Relaxed structures from a DFT study of these cases:
- methoxo(methyl)bis(methylcyclopentadienyl)hafnium adsorbed on a full inhibitor layer of aniline (bound by aniline → C6H6N* + ½ H2; 1.9 per nm²) on bare Ru(0001)
- the reaction Hf(MeCp)2Me(OMe) → C14H19HfO* + H* (by C-H scission; Hf(MeCp)2Me(OMe) = methoxo(methyl)bis(methylcyclopentadienyl)hafnium) at a full inhibitor layer of aniline (bound by aniline → C6H6N* + ½ H2; 1.9 per nm²) on bare Ru(0001)
- the reaction [C6H6N]* + Hf(MeCp)2Me(OMe) → Me* + [C6H6N]Hf(MeCp)2(OMe)* (Hf(MeCp)2Me(OMe) = methoxo(methyl)bis(methylcyclopentadienyl)hafnium) at a full inhibitor layer of aniline (bound by aniline → C6H6N* + ½ H2; 1.9 per nm²) on bare Ru(0001)
- methoxo(methyl)bis(methylcyclopentadienyl)hafnium adsorbed on a full inhibitor layer of aniline (bound by aniline → C6H6N* + ½ H2; 1.9 per nm²), less one molecule per cell, on bare Ru(0001)
- the reaction Hf(MeCp)2Me(OMe) → C14H19HfO* + H* (by C-H scission; Hf(MeCp)2Me(OMe) = methoxo(methyl)bis(methylcyclopentadienyl)hafnium) at a full inhibitor layer of aniline (bound by aniline → C6H6N* + ½ H2; 1.9 per nm²), less one molecule per cell, on bare Ru(0001)

They can include metastable forms and reference structures, such as a clean host or a free molecule. Learned potentials proposed many of the starting structures, and made any amorphous part.

A slab (C32H38HfN3ORu100), relaxed in r2SCAN+rVV10 with the first 50 atoms held:
175
Lattice="13.485 0 0 -6.7425 11.6784 0 0 0 27.5" pbc="T T F"
Ru 0 1.557 6
Ru 2.697 1.557 6
Ru 5.394 1.557 6
Ru 8.091 1.557 6
Ru 10.788 1.557 6
Ru -1.349 3.893 6
Ru 1.348 3.893 6
Ru 4.045 3.893 6
Ru 6.742 3.893 6
Ru 9.439 3.893 6
Ru -2.697 6.229 6
Ru 0 6.229 6
Ru 2.697 6.229 6
Ru 5.394 6.229 6
Ru 8.091 6.229 6
Ru -4.046 8.564 6
Ru -1.349 8.564 6
Ru 1.348 8.564 6
Ru 4.045 8.564 6
Ru 6.742 8.564 6
Ru -5.394 10.9 6
Ru -2.697 10.9 6
Ru 0 10.9 6
Ru 2.697 10.9 6
Ru 5.394 10.9 6
Ru 1.348 0.779 8.126
Ru 4.045 0.779 8.126
Ru 6.742 0.779 8.126
Ru 9.439 0.779 8.126
Ru 12.136 0.779 8.126
Ru 0 3.114 8.126
Ru 2.697 3.114 8.126
Ru 5.394 3.114 8.126
Ru 8.091 3.114 8.126
Ru 10.788 3.114 8.126
Ru -1.349 5.45 8.126
Ru 1.348 5.45 8.126
Ru 4.045 5.45 8.126
Ru 6.742 5.45 8.126
Ru 9.439 5.45 8.126
Ru -2.697 7.786 8.126
Ru 0 7.786 8.126
Ru 2.697 7.786 8.126
Ru 5.394 7.786 8.126
Ru 8.091 7.786 8.126
Ru -4.046 10.121 8.126
Ru -1.349 10.121 8.126
Ru 1.348 10.121 8.126
Ru 4.045 10.121 8.126
Ru 6.742 10.121 8.126
Ru 2.69 1.564 10.235
Ru -1.35 3.891 10.229
Ru 1.349 3.902 10.245
Ru 6.745 3.883 10.25
Ru 9.438 3.9 10.246
Ru 5.397 6.229 10.225
Ru -1.346 8.557 10.242
Ru 4.04 8.567 10.247
Ru 6.746 8.563 10.249
Ru -2.692 10.9 10.225
Ru 5.4 1.548 10.26
Ru -0.005 1.555 10.251
Ru 8.098 1.554 10.252
Ru 10.797 1.56 10.256
Ru 4.053 3.894 10.253
Ru -2.705 6.23 10.262
Ru 0.006 6.218 10.266
Ru 2.699 6.234 10.262
Ru 8.083 6.233 10.278
Ru -4.043 8.562 10.266
Ru 1.35 8.567 10.253
Ru -5.389 10.901 10.255
Ru -0.002 10.907 10.265
Ru 2.701 10.914 10.257
Ru 5.399 10.901 10.258
Ru 12.159 0.734 12.305
Ru 1.349 0.77 12.292
Ru 4.026 0.831 12.31
Ru 9.448 0.763 12.291
Ru 0.04 3.073 12.336
Ru 2.705 3.124 12.268
Ru 5.411 3.112 12.292
Ru 8.117 3.09 12.279
Ru 4.05 5.44 12.321
Ru 6.775 5.401 12.346
Ru -1.354 5.482 12.321
Ru 9.446 5.451 12.293
Ru -2.679 7.774 12.295
Ru 0.032 7.806 12.278
Ru 2.665 7.837 12.299
Ru 5.388 7.824 12.313
Ru -4.05 10.126 12.32
Ru -1.316 10.087 12.344
Ru 1.393 10.105 12.288
Ru 4.043 10.157 12.298
Ru 6.722 10.156 12.285
Ru 6.772 0.798 12.364
Ru 10.776 3.11 12.36
Ru 1.365 5.478 12.36
Ru 8.104 7.792 12.356
C 2.891 0.035 14.402
C 5.387 0.048 14.434
C 4.126 0.768 14.441
C -0.98 2.469 14.415
C 0.037 4.74 14.449
C 5.557 4.807 14.434
C 4.29 6.915 14.418
C 6.778 6.981 14.448
C 5.507 7.68 14.448
C -2.631 9.585 14.449
N 6.53 0.789 14.479
C 11.178 3.024 14.5
C 0.185 3.296 14.462
C -2.443 4.442 14.479
C -1.294 5.315 14.476
N 1.172 5.489 14.5
C 4.292 5.484 14.474
C 6.791 5.533 14.495
N 7.928 7.712 14.497
C -3.879 10.284 14.477
C -1.371 10.275 14.491
H 1.975 0.566 14.677
H 12.62 1.417 14.678
H 5.588 3.747 14.7
H 0.936 6.459 14.715
H 3.371 7.431 14.7
H -2.643 8.529 14.728
H 7.324 0.241 14.812
H 10.088 4.867 14.788
H 8.702 7.103 14.766
H -4.759 9.765 14.839
H 4.142 1.769 14.862
H 10.404 2.405 14.937
H 8.259 2.841 14.95
H 1.121 2.914 14.86
H 3.407 4.986 14.853
H 7.673 5.048 14.899
H -1.396 6.308 14.905
H 5.49 8.678 14.873
H -0.502 9.774 14.906
H 4.02 11.43 14.887
H 1.858 9.871 15.065
C 3.809 10.747 15.701
C 2.641 9.946 15.811
C 8.278 2.683 16.045
O 8.904 1.479 16.346
H 7.237 2.703 16.384
H 8.82 3.519 16.511
H 12.865 0.368 16.649
H 6.726 10.39 16.551
C 4.62 10.518 16.832
C 2.744 9.199 17.009
C 6 11.04 17.053
H 6.105 0.878 17.201
H 2.019 8.49 17.379
H -0.221 9.927 17.463
Hf 2.385 11.656 17.567
C 3.942 9.572 17.65
C 6.67 0.405 17.993
C 0.169 10.695 18.114
H 6.255 11.07 18.112
H 11.448 1.407 18.221
H 4.301 9.199 18.599
H 6.566 3.048 18.725
C 10.655 1.007 18.861
C 7.337 1.076 19.043
H 8.298 3.012 19.044
C 7.342 2.548 19.303
C 0.98 10.497 19.261
H 10.22 1.855 19.398
H 11.135 0.368 19.609
H 1.333 9.549 19.638
C 7.992 0.086 19.821
H 7.16 2.752 20.36
H 8.593 0.276 20.697

A slab (C32H38HfN3ORu100), relaxed in r2SCAN+rVV10 with the first 50 atoms held:
175
Lattice="13.485 0 0 -6.7425 11.6784 0 0 0 27.5" pbc="T T F"
Ru 0 1.557 6
Ru 2.697 1.557 6
Ru 5.394 1.557 6
Ru 8.091 1.557 6
Ru 10.788 1.557 6
Ru -1.349 3.893 6
Ru 1.348 3.893 6
Ru 4.045 3.893 6
Ru 6.742 3.893 6
Ru 9.439 3.893 6
Ru -2.697 6.229 6
Ru 0 6.229 6
Ru 2.697 6.229 6
Ru 5.394 6.229 6
Ru 8.091 6.229 6
Ru -4.046 8.564 6
Ru -1.349 8.564 6
Ru 1.348 8.564 6
Ru 4.045 8.564 6
Ru 6.742 8.564 6
Ru -5.394 10.9 6
Ru -2.697 10.9 6
Ru 0 10.9 6
Ru 2.697 10.9 6
Ru 5.394 10.9 6
Ru 1.348 0.779 8.126
Ru 4.045 0.779 8.126
Ru 6.742 0.779 8.126
Ru 9.439 0.779 8.126
Ru 12.136 0.779 8.126
Ru 0 3.114 8.126
Ru 2.697 3.114 8.126
Ru 5.394 3.114 8.126
Ru 8.091 3.114 8.126
Ru 10.788 3.114 8.126
Ru -1.349 5.45 8.126
Ru 1.348 5.45 8.126
Ru 4.045 5.45 8.126
Ru 6.742 5.45 8.126
Ru 9.439 5.45 8.126
Ru -2.697 7.786 8.126
Ru 0 7.786 8.126
Ru 2.697 7.786 8.126
Ru 5.394 7.786 8.126
Ru 8.091 7.786 8.126
Ru -4.046 10.121 8.126
Ru -1.349 10.121 8.126
Ru 1.348 10.121 8.126
Ru 4.045 10.121 8.126
Ru 6.742 10.121 8.126
Ru 2.689 1.563 10.235
Ru -1.35 3.891 10.229
Ru 1.349 3.902 10.245
Ru 6.745 3.883 10.25
Ru 9.438 3.9 10.246
Ru 5.397 6.228 10.225
Ru -1.346 8.557 10.242
Ru 4.04 8.567 10.247
Ru 6.746 8.563 10.249
Ru -2.693 10.9 10.224
Ru 5.4 1.548 10.261
Ru -0.005 1.555 10.251
Ru 8.098 1.555 10.251
Ru 10.797 1.561 10.256
Ru 4.054 3.894 10.252
Ru -2.705 6.23 10.262
Ru 0.006 6.218 10.266
Ru 2.699 6.233 10.263
Ru 8.082 6.233 10.278
Ru -4.043 8.563 10.266
Ru 1.35 8.566 10.253
Ru -5.388 10.901 10.255
Ru -0.002 10.907 10.266
Ru 2.701 10.914 10.257
Ru 5.399 10.901 10.259
Ru 12.158 0.733 12.306
Ru 1.349 0.77 12.292
Ru 4.026 0.832 12.31
Ru 9.447 0.763 12.291
Ru 0.04 3.072 12.336
Ru 2.704 3.123 12.268
Ru 5.41 3.113 12.293
Ru 8.115 3.089 12.279
Ru 4.05 5.439 12.322
Ru 6.775 5.401 12.343
Ru -1.354 5.483 12.32
Ru 9.445 5.45 12.293
Ru -2.679 7.774 12.295
Ru 0.031 7.806 12.278
Ru 2.664 7.836 12.3
Ru 5.387 7.824 12.313
Ru -4.05 10.125 12.321
Ru -1.317 10.087 12.339
Ru 1.393 10.104 12.288
Ru 4.043 10.158 12.298
Ru 6.722 10.155 12.285
Ru 6.771 0.798 12.364
Ru 10.775 3.11 12.361
Ru 1.364 5.478 12.36
Ru 8.103 7.791 12.356
C 2.877 0.038 14.404
C 5.373 0.048 14.432
C 4.114 0.769 14.442
C -0.979 2.465 14.418
C 0.034 4.738 14.448
C 5.553 4.803 14.438
C 4.285 6.909 14.419
C 6.772 6.978 14.447
C 5.501 7.676 14.448
N 6.518 0.788 14.477
C 11.178 3.018 14.504
C 0.185 3.294 14.462
C -2.445 4.435 14.484
C -1.298 5.31 14.476
N 1.168 5.488 14.5
C 4.288 5.479 14.477
C 6.786 5.53 14.494
N 7.922 7.709 14.495
C -2.647 9.586 14.453
C -3.893 10.287 14.481
C -1.386 10.275 14.487
H 1.962 0.569 14.679
H 12.623 1.413 14.682
H 5.586 3.743 14.705
H 0.931 6.458 14.715
H 3.365 7.424 14.699
H -2.66 8.531 14.731
H 7.309 0.239 14.814
H 10.086 4.857 14.794
H 3.402 4.979 14.85
H 8.696 7.101 14.766
H -4.777 9.768 14.834
H 4.13 1.772 14.859
H 10.405 2.396 14.937
H 1.122 2.914 14.858
H 7.671 5.046 14.895
H -1.401 6.303 14.905
H 5.483 8.674 14.874
H -0.517 9.774 14.902
H 4.021 11.423 14.897
H 8.246 2.832 14.959
H 1.849 9.874 15.039
C 3.797 10.736 15.705
C 2.624 9.94 15.795
C 8.276 2.677 16.054
O 8.896 1.469 16.352
H 7.239 2.707 16.407
H 8.83 3.51 16.511
H 6.704 10.365 16.591
H 12.842 0.343 16.683
C 4.594 10.495 16.843
C 2.71 9.183 16.988
C 5.971 11.014 17.084
H 6.084 0.864 17.161
H 1.98 8.472 17.344
H -0.26 9.909 17.421
C 3.902 9.547 17.646
Hf 2.356 11.636 17.566
C 6.637 0.386 17.958
C 0.128 10.674 18.078
H 6.211 11.043 18.147
H 11.415 1.373 18.262
H 4.248 9.165 18.597
H 6.49 3.019 18.76
C 10.613 0.968 18.889
C 7.294 1.05 19.019
H 8.241 2.993 18.957
C 0.924 10.469 19.233
C 7.309 2.522 19.282
H 10.174 1.812 19.43
H 11.083 0.319 19.635
H 1.266 9.518 19.612
C 7.934 0.054 19.802
H 7.201 2.723 20.349
H 8.525 0.239 20.686

A slab (C32H38HfN3ORu100), relaxed in r2SCAN+rVV10 with the first 50 atoms held:
175
Lattice="13.485 0 0 -6.7425 11.6784 0 0 0 27.5" pbc="T T F"
Ru 0 1.557 6
Ru 2.697 1.557 6
Ru 5.394 1.557 6
Ru 8.091 1.557 6
Ru 10.788 1.557 6
Ru -1.349 3.893 6
Ru 1.348 3.893 6
Ru 4.045 3.893 6
Ru 6.742 3.893 6
Ru 9.439 3.893 6
Ru -2.697 6.229 6
Ru 0 6.229 6
Ru 2.697 6.229 6
Ru 5.394 6.229 6
Ru 8.091 6.229 6
Ru -4.046 8.564 6
Ru -1.349 8.564 6
Ru 1.348 8.564 6
Ru 4.045 8.564 6
Ru 6.742 8.564 6
Ru -5.394 10.9 6
Ru -2.697 10.9 6
Ru 0 10.9 6
Ru 2.697 10.9 6
Ru 5.394 10.9 6
Ru 1.348 0.779 8.126
Ru 4.045 0.779 8.126
Ru 6.742 0.779 8.126
Ru 9.439 0.779 8.126
Ru 12.136 0.779 8.126
Ru 0 3.114 8.126
Ru 2.697 3.114 8.126
Ru 5.394 3.114 8.126
Ru 8.091 3.114 8.126
Ru 10.788 3.114 8.126
Ru -1.349 5.45 8.126
Ru 1.348 5.45 8.126
Ru 4.045 5.45 8.126
Ru 6.742 5.45 8.126
Ru 9.439 5.45 8.126
Ru -2.697 7.786 8.126
Ru 0 7.786 8.126
Ru 2.697 7.786 8.126
Ru 5.394 7.786 8.126
Ru 8.091 7.786 8.126
Ru -4.046 10.121 8.126
Ru -1.349 10.121 8.126
Ru 1.348 10.121 8.126
Ru 4.045 10.121 8.126
Ru 6.742 10.121 8.126
Ru -0.006 1.558 10.244
Ru 2.685 1.565 10.236
Ru -1.348 3.896 10.227
Ru 4.053 3.892 10.245
Ru 6.747 3.881 10.244
Ru 9.443 3.9 10.247
Ru 5.397 6.224 10.22
Ru -1.348 8.556 10.234
Ru 4.044 8.567 10.236
Ru 6.748 8.559 10.244
Ru -5.387 10.904 10.248
Ru -2.695 10.898 10.218
Ru 5.404 10.891 10.248
Ru 5.398 1.549 10.253
Ru 8.096 1.549 10.266
Ru 10.787 1.553 10.252
Ru 1.342 3.904 10.25
Ru -2.706 6.235 10.262
Ru 0.001 6.218 10.266
Ru 2.691 6.231 10.259
Ru 8.085 6.231 10.27
Ru -4.046 8.562 10.259
Ru 1.345 8.57 10.265
Ru 0.004 10.902 10.278
Ru 2.714 10.896 10.273
Ru 1.346 0.786 12.295
Ru 4.015 0.835 12.293
Ru 6.731 0.816 12.343
Ru 9.431 0.775 12.329
Ru 12.175 0.78 12.287
Ru 0.029 3.088 12.328
Ru 2.7 3.126 12.262
Ru 5.406 3.118 12.288
Ru 8.12 3.1 12.269
Ru 10.784 3.114 12.329
Ru 4.047 5.441 12.319
Ru 6.784 5.386 12.34
Ru 9.452 5.459 12.294
Ru -2.685 7.796 12.287
Ru 0.018 7.803 12.275
Ru 2.67 7.794 12.275
Ru 5.4 7.793 12.291
Ru -4.069 10.125 12.316
Ru -1.337 10.101 12.324
Ru 1.379 10.102 12.345
Ru 6.744 10.134 12.298
Ru -1.368 5.511 12.351
Ru 1.369 5.474 12.359
Ru 8.098 7.784 12.352
Ru 4.005 10.11 12.421
H 5.37 10.911 13.298
C 3.031 10.534 14.22
C 2.778 0.053 14.375
C 5.272 0.124 14.405
C 4.001 0.813 14.424
N 6.409 0.884 14.442
C 5.649 4.647 14.411
C -2.428 4.789 14.418
C 4.306 6.704 14.396
C 6.796 6.863 14.434
C 5.5 7.515 14.406
C -2.703 9.629 14.439
C -1.455 10.346 14.45
C -1.173 2.671 14.464
C 11.047 3.35 14.475
C 0.07 3.378 14.468
C 0.062 4.83 14.458
C 4.358 5.282 14.465
C 6.857 5.419 14.49
C -1.205 5.53 14.496
N 1.254 5.479 14.517
N 7.914 7.646 14.487
C -3.963 10.302 14.475
H 1.848 0.564 14.644
H 10.499 0.955 14.553
H 5.721 3.587 14.675
H 10.137 5.304 14.697
H 1.085 6.464 14.725
H 3.382 7.189 14.701
H -2.69 8.576 14.728
C 9.821 0.168 14.847
H 7.195 0.327 14.769
H 12.342 1.627 14.766
H 3.99 1.818 14.833
H 3.494 4.747 14.844
H 8.712 7.074 14.763
H -4.838 9.775 14.838
H 0.955 2.906 14.885
H 10.187 2.872 14.932
H 7.759 4.951 14.874
H -1.209 6.544 14.889
H 5.447 8.484 14.879
H 1.878 8.751 14.945
H -0.575 9.864 14.854
H 6.157 10.258 14.918
C 2.103 9.805 15.041
H 13.164 0.031 15.866
C 8.932 0.22 15.949
C 6.065 10.674 15.925
C 1.609 10.613 16.108
H 8.702 1.097 16.537
H 6.779 10.133 16.559
Hf 4.01 10.457 16.822
H 2.825 6.838 17.028
O 3.956 8.555 17.024
H 0.33 9.14 16.988
H -0.328 10.777 17.024
C 0.59 10.191 17.123
H 4.552 6.627 17.357
C 3.694 7.286 17.527
H 11.005 1.774 17.875
H 0.941 10.311 18.15
H 13.191 0.268 18.248
C 11.032 0.793 18.327
C 12.183 -0.001 18.523
H 3.489 7.322 18.605
C 9.922 0.063 18.813
H 8.896 0.396 18.819
H 6.797 9.236 18.802
C 5.057 10.453 19.119
C 3.651 10.499 19.294
H 5.439 8.384 19.537
C 5.969 9.336 19.505
H 3.046 9.706 19.711
H 6.397 9.512 20.496

A slab (C32H38HfN3ORu100), relaxed in r2SCAN+rVV10 with the first 50 atoms held:
175
Lattice="13.485 0 0 -6.7425 11.6784 0 0 0 27.5" pbc="T T F"
Ru 0 1.557 6
Ru 2.697 1.557 6
Ru 5.394 1.557 6
Ru 8.091 1.557 6
Ru 10.788 1.557 6
Ru -1.349 3.893 6
Ru 1.348 3.893 6
Ru 4.045 3.893 6
Ru 6.742 3.893 6
Ru 9.439 3.893 6
Ru -2.697 6.229 6
Ru 0 6.229 6
Ru 2.697 6.229 6
Ru 5.394 6.229 6
Ru 8.091 6.229 6
Ru -4.046 8.564 6
Ru -1.349 8.564 6
Ru 1.348 8.564 6
Ru 4.045 8.564 6
Ru 6.742 8.564 6
Ru -5.394 10.9 6
Ru -2.697 10.9 6
Ru 0 10.9 6
Ru 2.697 10.9 6
Ru 5.394 10.9 6
Ru 1.348 0.779 8.126
Ru 4.045 0.779 8.126
Ru 6.742 0.779 8.126
Ru 9.439 0.779 8.126
Ru 12.136 0.779 8.126
Ru 0 3.114 8.126
Ru 2.697 3.114 8.126
Ru 5.394 3.114 8.126
Ru 8.091 3.114 8.126
Ru 10.788 3.114 8.126
Ru -1.349 5.45 8.126
Ru 1.348 5.45 8.126
Ru 4.045 5.45 8.126
Ru 6.742 5.45 8.126
Ru 9.439 5.45 8.126
Ru -2.697 7.786 8.126
Ru 0 7.786 8.126
Ru 2.697 7.786 8.126
Ru 5.394 7.786 8.126
Ru 8.091 7.786 8.126
Ru -4.046 10.121 8.126
Ru -1.349 10.121 8.126
Ru 1.348 10.121 8.126
Ru 4.045 10.121 8.126
Ru 6.742 10.121 8.126
Ru 2.69 1.565 10.228
Ru 10.787 1.557 10.247
Ru -1.349 3.897 10.228
Ru 4.053 3.892 10.243
Ru 6.747 3.88 10.244
Ru 9.443 3.899 10.249
Ru 5.399 6.226 10.221
Ru -1.345 8.556 10.232
Ru 4.048 8.566 10.232
Ru 6.748 8.556 10.244
Ru -2.697 10.899 10.221
Ru 5.397 1.549 10.254
Ru 8.1 1.549 10.265
Ru -0.003 1.559 10.253
Ru 1.342 3.904 10.251
Ru -2.705 6.235 10.261
Ru 0.001 6.219 10.265
Ru 2.693 6.23 10.259
Ru 8.085 6.233 10.271
Ru -4.046 8.565 10.261
Ru 1.345 8.569 10.265
Ru -5.385 10.902 10.257
Ru 0.005 10.903 10.276
Ru 2.714 10.896 10.269
Ru 5.399 10.893 10.252
Ru 1.351 0.799 12.309
Ru 4.016 0.836 12.303
Ru 6.738 0.815 12.336
Ru 9.446 0.763 12.334
Ru 12.157 0.759 12.278
Ru 0.03 3.108 12.329
Ru 2.697 3.122 12.262
Ru 5.402 3.118 12.29
Ru 8.123 3.098 12.27
Ru 10.786 3.119 12.329
Ru 4.049 5.442 12.318
Ru 6.785 5.385 12.337
Ru 9.457 5.462 12.293
Ru -2.684 7.801 12.284
Ru 0.019 7.805 12.275
Ru 2.675 7.792 12.273
Ru 5.398 7.802 12.294
Ru -4.051 10.124 12.321
Ru -1.332 10.1 12.323
Ru 1.384 10.102 12.342
Ru 6.717 10.126 12.3
Ru -1.37 5.516 12.356
Ru 1.37 5.477 12.358
Ru 8.1 7.784 12.355
Ru 4.024 10.125 12.365
H 0.004 0.039 13.334
C 3.101 10.581 14.185
C 2.822 0.065 14.412
C 5.312 0.12 14.407
C 4.045 0.814 14.44
N 6.448 0.879 14.438
C 5.66 4.633 14.41
C -2.432 4.842 14.415
C 4.306 6.682 14.399
C 6.796 6.855 14.433
C 5.496 7.499 14.406
C -2.677 9.633 14.446
C -1.197 2.716 14.478
C 0.053 3.409 14.47
C 11.03 3.402 14.479
C 0.058 4.861 14.462
C 4.365 5.261 14.464
C 6.863 5.412 14.489
N 1.257 5.498 14.518
C -1.202 5.571 14.5
N 7.91 7.646 14.49
C -3.932 10.313 14.483
C -1.426 10.341 14.452
H 10.551 1.003 14.554
H 7.238 0.32 14.749
H 1.905 0.584 14.695
H 5.739 3.574 14.675
H 10.137 5.366 14.693
H 1.098 6.486 14.723
H 3.382 7.161 14.711
H -2.669 8.578 14.729
H 6.007 10.273 14.747
C 9.869 0.212 14.822
H 12.313 1.675 14.785
H 4.045 1.822 14.842
H 3.504 4.72 14.839
H 8.71 7.078 14.769
H -4.813 9.788 14.835
H -0.544 9.851 14.842
H 0.932 2.928 14.888
H 10.163 2.93 14.93
H 7.77 4.948 14.868
H -1.197 6.588 14.882
H 5.439 8.464 14.884
H 1.955 8.783 14.896
C 2.162 9.842 14.991
H 6.459 11.64 15.748
C 6.051 10.624 15.785
C 8.975 0.247 15.923
C 1.657 10.637 16.064
H 6.78 10.003 16.318
H 8.742 1.114 16.524
Hf 4.044 10.457 16.769
O 3.959 8.556 16.988
H 0.405 9.144 16.953
H -0.274 10.774 16.998
H 2.933 6.778 17.071
C 0.652 10.199 17.086
H 4.678 6.678 17.358
C 3.786 7.29 17.534
H 11.107 1.771 17.787
H 13.292 0.247 18.091
H 1.014 10.325 18.109
C 11.142 0.793 18.246
C 5.55 11.668 18.404
H 3.609 7.345 18.616
H 6.791 9.109 18.568
C 10.043 0.077 18.778
H 9.021 0.42 18.82
C 5.177 10.452 19.025
C 3.78 10.515 19.255
C 6.091 9.325 19.377
H 5.532 8.415 19.589
H 3.183 9.73 19.699
H 6.68 9.568 20.266

A slab (C18H18N3Ru100), relaxed in r2SCAN+rVV10 with the first 50 atoms held:
139
Lattice="13.485 0 0 -6.7425 11.6784 0 0 0 22.5" pbc="T T F"
Ru 0 1.557 6
Ru 2.697 1.557 6
Ru 5.394 1.557 6
Ru 8.091 1.557 6
Ru 10.788 1.557 6
Ru -1.349 3.893 6
Ru 1.348 3.893 6
Ru 4.045 3.893 6
Ru 6.742 3.893 6
Ru 9.439 3.893 6
Ru -2.697 6.229 6
Ru 0 6.229 6
Ru 2.697 6.229 6
Ru 5.394 6.229 6
Ru 8.091 6.229 6
Ru -4.046 8.564 6
Ru -1.349 8.564 6
Ru 1.348 8.564 6
Ru 4.045 8.564 6
Ru 6.742 8.564 6
Ru -5.394 10.9 6
Ru -2.697 10.9 6
Ru 0 10.9 6
Ru 2.697 10.9 6
Ru 5.394 10.9 6
Ru 1.348 0.779 8.126
Ru 4.045 0.779 8.126
Ru 6.742 0.779 8.126
Ru 9.439 0.779 8.126
Ru 12.136 0.779 8.126
Ru 0 3.114 8.126
Ru 2.697 3.114 8.126
Ru 5.394 3.114 8.126
Ru 8.091 3.114 8.126
Ru 10.788 3.114 8.126
Ru -1.349 5.45 8.126
Ru 1.348 5.45 8.126
Ru 4.045 5.45 8.126
Ru 6.742 5.45 8.126
Ru 9.439 5.45 8.126
Ru -2.697 7.786 8.126
Ru 0 7.786 8.126
Ru 2.697 7.786 8.126
Ru 5.394 7.786 8.126
Ru 8.091 7.786 8.126
Ru -4.046 10.121 8.126
Ru -1.349 10.121 8.126
Ru 1.348 10.121 8.126
Ru 4.045 10.121 8.126
Ru 6.742 10.121 8.126
Ru 2.69 1.562 10.238
Ru 8.098 1.553 10.248
Ru -1.35 3.893 10.225
Ru 1.347 3.902 10.249
Ru 4.053 3.893 10.249
Ru 6.744 3.882 10.247
Ru 5.397 6.229 10.225
Ru -1.344 8.557 10.242
Ru 4.041 8.565 10.246
Ru 6.746 8.563 10.248
Ru -2.692 10.901 10.226
Ru 5.399 1.547 10.262
Ru -0.004 1.554 10.255
Ru 10.799 1.556 10.257
Ru 9.44 3.899 10.251
Ru -2.705 6.232 10.26
Ru 0.007 6.219 10.267
Ru 2.699 6.231 10.265
Ru 8.084 6.233 10.276
Ru -4.043 8.565 10.264
Ru 1.351 8.565 10.258
Ru -5.389 10.903 10.256
Ru -0.002 10.906 10.264
Ru 2.7 10.91 10.259
Ru 5.399 10.9 10.258
Ru 12.151 0.72 12.315
Ru 1.345 0.778 12.294
Ru 4.03 0.831 12.322
Ru 9.449 0.754 12.292
Ru 0.035 3.086 12.315
Ru 2.702 3.12 12.268
Ru 5.409 3.112 12.29
Ru 8.11 3.091 12.272
Ru 10.771 3.101 12.342
Ru 4.052 5.437 12.322
Ru 6.777 5.402 12.341
Ru -1.36 5.492 12.331
Ru 9.446 5.453 12.297
Ru -2.677 7.785 12.29
Ru 0.037 7.804 12.281
Ru 2.667 7.837 12.305
Ru 5.389 7.825 12.313
Ru -4.046 10.131 12.317
Ru -1.313 10.084 12.345
Ru 1.398 10.105 12.294
Ru 4.036 10.161 12.298
Ru 6.722 10.156 12.285
Ru 6.779 0.799 12.359
Ru 1.363 5.465 12.362
Ru 8.11 7.792 12.353
C 2.951 0.046 14.41
C 5.447 0.057 14.446
C -1.207 2.526 14.418
C 0.027 3.261 14.447
C -2.498 4.616 14.448
C -0.006 4.713 14.445
C 5.525 4.831 14.429
C 4.307 6.966 14.425
C 6.797 6.976 14.446
C 5.54 7.7 14.448
C -2.575 9.594 14.447
C 4.186 0.777 14.452
N 6.6 0.783 14.492
C 11.006 3.184 14.493
C -1.287 5.389 14.484
N 1.178 5.384 14.498
C 4.276 5.535 14.474
C 6.779 5.527 14.489
N 7.954 7.693 14.491
C -3.826 10.293 14.47
C -1.317 10.283 14.494
H 2.037 0.577 14.686
H 12.313 1.469 14.69
H 5.533 3.772 14.699
H 10.061 5.116 14.735
H 3.397 7.502 14.698
H -2.589 8.539 14.725
H 7.382 0.191 14.771
H 3.381 5.049 14.848
H 1.01 6.358 14.753
H 8.723 7.078 14.76
H -4.702 9.779 14.848
H 4.2 1.776 14.876
H 10.159 2.652 14.912
H 0.914 2.804 14.874
H 7.641 5.015 14.907
H -1.313 6.393 14.898
H 5.557 8.706 14.854
H -0.445 9.778 14.899
